Relaxed structures from a DFT study of CH3CH(CH2)NCHCNC(CH2)CH3 adsorbed on Ni-terminated δ-Ni2Si(100) (axes b < a < c)

They can include metastable forms and reference structures, such as a clean host or a free molecule. Learned potentials proposed many of the starting structures, and made any amorphous part.

A slab (C8H12N2Ni72Si36), relaxed in rev-vdW-DF2 with the first 48 atoms held:
130
Lattice="13.1821 0 0 -5.6624 11.904 0 0 0 25" pbc="T T F"
Ni -0.02 1.707 6
Ni 10.021 3.691 6
Ni 6.881 5.675 6
Ni 3.74 7.659 6
Ni 0.599 9.643 6
Ni -2.542 11.627 6
Ni 4.464 1.849 6.646
Ni 1.323 3.833 6.646
Ni -1.818 5.817 6.646
Ni 8.223 7.801 6.646
Ni 5.083 9.785 6.646
Ni 1.942 11.769 6.646
Si 8.826 1.8 6.872
Si 5.686 3.784 6.872
Si 2.545 5.768 6.872
Si -0.596 7.752 6.872
Si -3.737 9.736 6.872
Si 6.305 11.72 6.872
Si 2.235 1.8 7.232
Si -0.905 3.784 7.232
Si 9.136 5.768 7.232
Si 5.995 7.752 7.232
Si 2.854 9.736 7.232
Si -0.286 11.72 7.232
Ni 11.055 1.849 7.459
Ni 7.914 3.833 7.459
Ni 4.773 5.817 7.459
Ni 1.632 7.801 7.459
Ni -1.508 9.785 7.459
Ni -4.649 11.769 7.459
Ni 6.571 1.707 8.104
Ni 3.43 3.691 8.104
Ni 0.289 5.675 8.104
Ni -2.851 7.659 8.104
Ni 7.19 9.643 8.104
Ni 4.049 11.627 8.104
Ni 3.47 0.277 8.508
Ni 0.33 2.261 8.508
Ni 10.371 4.245 8.508
Ni 7.23 6.229 8.508
Ni 4.09 8.213 8.508
Ni 0.949 10.197 8.508
Ni 12.169 0.135 9.154
Ni 9.028 2.119 9.154
Ni 5.887 4.103 9.154
Ni 2.747 6.087 9.154
Ni -0.394 8.071 9.154
Ni -3.535 10.055 9.154
Si 8.433 8.106 9.329
Si 5.273 10.09 9.279
Si 7.782 0.183 9.358
Si 4.649 2.175 9.431
Si 1.533 4.14 9.351
Si -1.612 6.138 9.352
Si 1.213 0.161 9.751
Si 11.233 2.146 9.777
Si 8.092 4.111 9.78
Si 4.955 6.103 9.785
Si 1.809 8.084 9.794
Si -1.33 10.074 9.792
Ni -0.716 4.081 9.911
Ni 9.327 6.056 9.926
Ni 6.181 8.042 9.907
Ni 3.037 10.027 9.913
Ni 5.542 0.113 9.95
Ni 2.408 2.084 10.003
Ni 9.958 0.268 10.542
Ni 6.872 2.219 10.538
Ni 3.759 4.199 10.541
Ni -2.511 8.171 10.529
Ni 7.556 10.131 10.521
Ni 0.623 6.184 10.551
Ni 0.051 1.77 11.029
Ni 10.055 3.756 11.03
Ni 6.937 5.733 11.029
Ni 0.649 9.723 11.025
Ni 3.786 7.735 11.054
Ni -2.571 11.643 11.08
Ni 5.105 9.789 11.508
Ni 1.337 3.828 11.586
Ni -1.817 5.798 11.59
Ni 8.2 7.793 11.566
Ni 1.961 11.734 11.618
Ni 4.316 1.79 11.686
Si 6.274 11.747 11.734
Ni 11.036 1.869 12.209
Si 5.627 3.693 12.207
Si -0.888 3.777 12.225
Ni 7.897 3.799 12.201
Si 2.523 5.744 12.236
Ni 4.789 5.806 12.188
Ni 1.618 7.81 12.213
Si 5.999 7.753 12.245
Si -3.74 9.637 12.166
Ni -1.483 9.738 12.216
Si 8.772 1.708 12.291
Si 9.128 5.754 12.253
Si -0.635 7.653 12.339
Si 2.904 9.747 12.253
Ni -4.722 11.684 12.276
Si -0.299 11.707 12.271
Si 2.065 1.862 12.618
Ni 6.534 1.672 12.875
Ni 3.429 3.737 12.935
Ni 0.297 5.635 12.924
Ni -2.878 7.618 12.892
Ni 7.173 9.605 12.953
Ni 4.204 11.633 13.001
C -5.579 11.806 13.998
N 1.483 1.824 14.373
N 6.749 10.814 14.385
H 0.838 4.621 14.671
C 0.561 0.933 14.801
H 11.056 1.259 14.798
C 5.455 10.992 14.845
C 10.469 0.342 14.881
C 3.292 3.408 14.858
H 5.033 8.87 14.871
H 4.102 2.7 15.091
C 1.951 2.86 15.317
H 3.511 4.373 15.343
H 9.554 0.425 15.474
C 4.827 9.772 15.464
C 0.903 3.95 15.56
H 3.742 9.892 15.572
H -0.098 3.532 15.739
H 0.247 0.999 15.852
H 2.098 2.342 16.289
H 1.192 4.567 16.423
H 5.265 9.617 16.465

A slab (C8H12N2Ni72Si36), relaxed in rev-vdW-DF2 with the first 48 atoms held:
130
Lattice="13.1821 0 0 -5.6624 11.904 0 0 0 25" pbc="T T F"
Ni -0.02 1.707 6
Ni 10.021 3.691 6
Ni 6.881 5.675 6
Ni 3.74 7.659 6
Ni 0.599 9.643 6
Ni -2.542 11.627 6
Ni 4.464 1.849 6.646
Ni 1.323 3.833 6.646
Ni -1.818 5.817 6.646
Ni 8.223 7.801 6.646
Ni 5.083 9.785 6.646
Ni 1.942 11.769 6.646
Si 8.826 1.8 6.872
Si 5.686 3.784 6.872
Si 2.545 5.768 6.872
Si -0.596 7.752 6.872
Si -3.737 9.736 6.872
Si 6.305 11.72 6.872
Si 2.235 1.8 7.232
Si -0.905 3.784 7.232
Si 9.136 5.768 7.232
Si 5.995 7.752 7.232
Si 2.854 9.736 7.232
Si -0.286 11.72 7.232
Ni 11.055 1.849 7.459
Ni 7.914 3.833 7.459
Ni 4.773 5.817 7.459
Ni 1.632 7.801 7.459
Ni -1.508 9.785 7.459
Ni -4.649 11.769 7.459
Ni 6.571 1.707 8.104
Ni 3.43 3.691 8.104
Ni 0.289 5.675 8.104
Ni -2.851 7.659 8.104
Ni 7.19 9.643 8.104
Ni 4.049 11.627 8.104
Ni 3.47 0.277 8.508
Ni 0.33 2.261 8.508
Ni 10.371 4.245 8.508
Ni 7.23 6.229 8.508
Ni 4.09 8.213 8.508
Ni 0.949 10.197 8.508
Ni 12.169 0.135 9.154
Ni 9.028 2.119 9.154
Ni 5.887 4.103 9.154
Ni 2.747 6.087 9.154
Ni -0.394 8.071 9.154
Ni -3.535 10.055 9.154
Si 7.805 0.186 9.339
Si 4.663 2.172 9.326
Si -1.614 6.135 9.343
Si 8.428 8.119 9.32
Si 5.282 10.107 9.335
Si 1.524 4.15 9.359
Si 1.194 0.135 9.797
Si 11.235 2.124 9.788
Si 8.094 4.117 9.79
Si 4.945 6.093 9.79
Si 1.807 8.087 9.787
Si -1.319 10.08 9.762
Ni 5.56 0.118 9.931
Ni 2.412 2.084 9.917
Ni -0.728 4.068 9.927
Ni 9.326 6.066 9.927
Ni 6.175 8.038 9.894
Ni 3.038 10.024 9.905
Ni 10.024 0.231 10.529
Ni 3.745 4.202 10.534
Ni 0.619 6.175 10.522
Ni 6.896 2.219 10.565
Ni -2.483 8.232 10.577
Ni 7.486 10.139 10.562
Ni 0.022 1.745 11.038
Ni 10.043 3.715 11.05
Ni 3.765 7.711 11.033
Ni 0.593 9.693 11.041
Ni 6.899 5.705 11.054
Ni -2.48 11.615 11.071
Ni 4.456 1.852 11.544
Ni 8.207 7.761 11.527
Ni 1.296 3.8 11.591
Ni -1.876 5.79 11.569
Ni 5.065 9.748 11.559
Ni 1.911 11.741 11.558
Si -0.652 7.645 12.142
Si 2.238 1.762 12.245
Ni 11.049 1.791 12.203
Ni 7.89 3.789 12.228
Ni 4.729 5.784 12.212
Si 5.978 7.718 12.2
Ni 1.606 7.761 12.198
Si -3.789 9.639 12.168
Si 2.829 9.712 12.231
Ni -4.662 11.723 12.213
Si 8.79 1.711 12.272
Si 5.631 3.713 12.31
Si -0.934 3.761 12.252
Si 2.473 5.677 12.332
Si 9.104 5.74 12.263
Si 6.26 11.605 12.277
Si -0.344 11.722 12.262
Ni -1.495 9.732 12.476
Ni 6.564 1.666 12.945
Ni 3.397 3.642 12.898
Ni 0.23 5.635 12.886
Ni 4.017 11.569 12.874
Ni -2.901 7.636 12.966
Ni 7.166 9.539 12.977
C 5.46 0.098 14.225
N -1.078 9.769 14.391
H 0.945 10.177 14.354
H 4.487 0.489 14.563
H 6.249 0.806 14.625
C -3.018 8.421 14.689
C 0.05 10.615 14.841
H 7.651 6.25 14.93
C 7.056 9.508 15.015
C -1.816 9.104 15.215
H 5.984 9.444 15.226
H 7.522 10.471 15.243
C 7.816 8.357 15.307
H 6.118 7.034 15.437
N 9.144 8.466 15.465
C 7.205 7.016 15.588
H -1.653 9.13 16.3
C 0.286 10.656 16.344
H 1.175 11.272 16.543
H 7.424 6.719 16.625
H 0.48 9.655 16.755
H -0.565 11.105 16.88

A slab (C8H12N2Ni72Si36), relaxed in rev-vdW-DF2 with the first 48 atoms held:
130
Lattice="13.1821 0 0 -5.6624 11.904 0 0 0 25" pbc="T T F"
Ni -0.02 1.707 6
Ni 10.021 3.691 6
Ni 6.881 5.675 6
Ni 3.74 7.659 6
Ni 0.599 9.643 6
Ni -2.542 11.627 6
Ni 4.464 1.849 6.646
Ni 1.323 3.833 6.646
Ni -1.818 5.817 6.646
Ni 8.223 7.801 6.646
Ni 5.083 9.785 6.646
Ni 1.942 11.769 6.646
Si 8.826 1.8 6.872
Si 5.686 3.784 6.872
Si 2.545 5.768 6.872
Si -0.596 7.752 6.872
Si -3.737 9.736 6.872
Si 6.305 11.72 6.872
Si 2.235 1.8 7.232
Si -0.905 3.784 7.232
Si 9.136 5.768 7.232
Si 5.995 7.752 7.232
Si 2.854 9.736 7.232
Si -0.286 11.72 7.232
Ni 11.055 1.849 7.459
Ni 7.914 3.833 7.459
Ni 4.773 5.817 7.459
Ni 1.632 7.801 7.459
Ni -1.508 9.785 7.459
Ni -4.649 11.769 7.459
Ni 6.571 1.707 8.104
Ni 3.43 3.691 8.104
Ni 0.289 5.675 8.104
Ni -2.851 7.659 8.104
Ni 7.19 9.643 8.104
Ni 4.049 11.627 8.104
Ni 3.47 0.277 8.508
Ni 0.33 2.261 8.508
Ni 10.371 4.245 8.508
Ni 7.23 6.229 8.508
Ni 4.09 8.213 8.508
Ni 0.949 10.197 8.508
Ni 12.169 0.135 9.154
Ni 9.028 2.119 9.154
Ni 5.887 4.103 9.154
Ni 2.747 6.087 9.154
Ni -0.394 8.071 9.154
Ni -3.535 10.055 9.154
Si 1.524 4.153 9.347
Si -1.637 6.13 9.345
Si 5.276 10.088 9.251
Si 7.809 0.181 9.377
Si 4.665 2.167 9.354
Si 8.432 8.117 9.482
Si 1.19 0.16 9.772
Si 11.227 2.144 9.782
Si 8.081 4.12 9.773
Si 4.955 6.094 9.779
Si 1.818 8.086 9.764
Si -1.31 10.067 9.771
Ni 5.558 0.096 9.919
Ni 2.414 2.091 9.918
Ni -0.722 4.075 9.915
Ni 6.199 8.043 9.942
Ni 3.049 10.033 9.946
Ni 9.293 6.07 10.02
Ni 10.032 0.264 10.548
Ni 6.88 2.166 10.511
Ni 3.739 4.186 10.517
Ni 0.603 6.182 10.521
Ni -2.521 8.177 10.561
Ni 7.549 10.154 10.55
Ni -0.014 1.751 11.037
Ni 10.054 3.787 11.026
Ni 3.814 7.766 11.027
Ni -2.49 11.715 11.002
Ni 6.897 5.716 11.064
Ni 0.664 9.682 11.053
Ni 5.184 9.861 11.451
Ni 4.464 1.836 11.588
Ni 1.282 3.793 11.576
Ni -1.852 5.838 11.588
Ni 1.963 11.684 11.62
Ni 8.104 7.68 11.915
Si -3.749 9.729 11.951
Ni 7.867 3.726 12.112
Si 2.238 1.797 12.249
Ni 11.01 1.884 12.22
Si 2.463 5.644 12.248
Ni 4.698 5.746 12.166
Si -0.571 7.709 12.183
Ni 1.667 7.744 12.163
Ni -1.487 9.819 12.178
Ni -4.62 11.778 12.217
Si 6.314 11.762 12.195
Si 8.769 1.685 12.275
Si 5.632 3.707 12.33
Si -0.945 3.816 12.255
Si 5.787 7.73 12.264
Si 2.976 9.649 12.321
Si -0.259 11.723 12.253
Si 9.138 5.627 12.409
Ni 6.558 1.661 12.902
Ni 3.394 3.642 12.904
Ni 0.26 5.654 12.887
Ni -2.723 7.75 12.917
Ni 4.117 11.607 12.904
Ni 7.211 9.75 12.974
C 8.142 8.118 13.851
N 5.769 8.492 13.961
C 3.604 9.896 14.192
C 9.187 5.561 14.368
H 3.348 7.128 14.519
N -3.813 8.034 14.521
H 4.011 10.943 14.488
C 7.006 8.462 14.597
H 9.74 4.664 14.68
H 8.154 5.514 14.751
C 9.905 6.819 14.756
C 4.602 8.886 14.813
H 2.671 9.867 14.78
H -1.389 5.967 15.349
C 3.892 7.634 15.329
C -2.097 6.741 15.682
H -1.582 7.707 15.748
H 7.058 8.711 15.663
H 5.06 9.399 15.678
H 4.615 6.923 15.756
H 3.17 7.91 16.112
H -2.448 6.455 16.691

A slab (C8H12N2Ni72Si36), relaxed in rev-vdW-DF2 with the first 48 atoms held:
130
Lattice="13.1821 0 0 -5.6624 11.904 0 0 0 25" pbc="T T F"
Ni -0.02 1.707 6
Ni 10.021 3.691 6
Ni 6.881 5.675 6
Ni 3.74 7.659 6
Ni 0.599 9.643 6
Ni -2.542 11.627 6
Ni 4.464 1.849 6.646
Ni 1.323 3.833 6.646
Ni -1.818 5.817 6.646
Ni 8.223 7.801 6.646
Ni 5.083 9.785 6.646
Ni 1.942 11.769 6.646
Si 8.826 1.8 6.872
Si 5.686 3.784 6.872
Si 2.545 5.768 6.872
Si -0.596 7.752 6.872
Si -3.737 9.736 6.872
Si 6.305 11.72 6.872
Si 2.235 1.8 7.232
Si -0.905 3.784 7.232
Si 9.136 5.768 7.232
Si 5.995 7.752 7.232
Si 2.854 9.736 7.232
Si -0.286 11.72 7.232
Ni 11.055 1.849 7.459
Ni 7.914 3.833 7.459
Ni 4.773 5.817 7.459
Ni 1.632 7.801 7.459
Ni -1.508 9.785 7.459
Ni -4.649 11.769 7.459
Ni 6.571 1.707 8.104
Ni 3.43 3.691 8.104
Ni 0.289 5.675 8.104
Ni -2.851 7.659 8.104
Ni 7.19 9.643 8.104
Ni 4.049 11.627 8.104
Ni 3.47 0.277 8.508
Ni 0.33 2.261 8.508
Ni 10.371 4.245 8.508
Ni 7.23 6.229 8.508
Ni 4.09 8.213 8.508
Ni 0.949 10.197 8.508
Ni 12.169 0.135 9.154
Ni 9.028 2.119 9.154
Ni 5.887 4.103 9.154
Ni 2.747 6.087 9.154
Ni -0.394 8.071 9.154
Ni -3.535 10.055 9.154
Si 8.41 8.116 9.247
Si 4.669 2.167 9.331
Si 1.525 4.159 9.342
Si 7.809 0.176 9.363
Si -1.604 6.134 9.358
Si 5.28 10.104 9.366
Si 4.96 6.124 9.72
Si 1.203 0.179 9.764
Si 11.223 2.128 9.783
Si 8.09 4.121 9.783
Si 1.821 8.069 9.811
Si -1.321 10.046 9.785
Ni 5.558 0.096 9.919
Ni 2.435 2.119 9.94
Ni -0.725 4.071 9.911
Ni 9.328 6.064 9.862
Ni 6.168 8.043 9.948
Ni 3.038 10.013 9.93
Ni 10.039 0.215 10.538
Ni 6.908 2.193 10.52
Ni 0.597 6.182 10.533
Ni 7.487 10.195 10.535
Ni 3.799 4.309 10.625
Ni -2.518 8.128 10.604
Ni -0.004 1.781 11.035
Ni 10.062 3.759 11.025
Ni 0.65 9.695 11.029
Ni -2.491 11.658 11.035
Ni 6.82 5.715 11.068
Ni 3.789 7.569 11.139
Ni 8.193 7.809 11.434
Ni 4.424 1.828 11.55
Ni 1.328 3.808 11.565
Ni -1.869 5.808 11.599
Ni 5.106 9.703 11.616
Ni 1.924 11.726 11.601
Si -3.717 9.716 11.971
Si 5.639 3.7 12.092
Si 9.061 5.762 12.143
Ni 11.013 1.826 12.197
Si -0.919 3.766 12.234
Ni 7.902 3.782 12.171
Si 2.496 5.686 12.227
Ni 1.564 7.769 12.231
Ni -1.486 9.732 12.223
Si 6.245 11.653 12.226
Ni -4.657 11.796 12.167
Si 8.76 1.693 12.326
Si 2.227 1.795 12.281
Si 5.958 7.664 12.313
Si 2.875 9.675 12.255
Si -0.305 11.71 12.255
Si -0.714 7.634 12.4
Ni 4.744 5.702 12.651
Ni 6.513 1.684 12.883
Ni 0.261 5.616 12.883
Ni 7.356 9.698 12.902
Ni 4.033 11.559 12.894
Ni 3.412 3.627 13.011
Ni -3.031 7.615 13.052
C 6.707 7.56 14.09
N 7.661 8.484 14.336
N 5.321 5.691 14.483
H 6.073 2.977 14.767
C 3.519 4.036 14.933
H 8.943 6.103 14.873
C 6.248 6.525 14.93
C 9.543 7.012 14.942
C 8.931 8.279 14.869
H -3.836 10.401 14.908
H 2.673 4.709 15.139
H 3.336 3.077 15.443
C 4.829 4.65 15.416
H -2.729 6.922 15.539
C -3.62 9.495 15.493
H -2.533 9.378 15.588
C 5.907 3.589 15.676
H 6.871 4.038 15.956
H 6.604 6.438 15.968
H 4.644 5.161 16.387
H 5.579 2.92 16.485
H -4.049 9.64 16.5
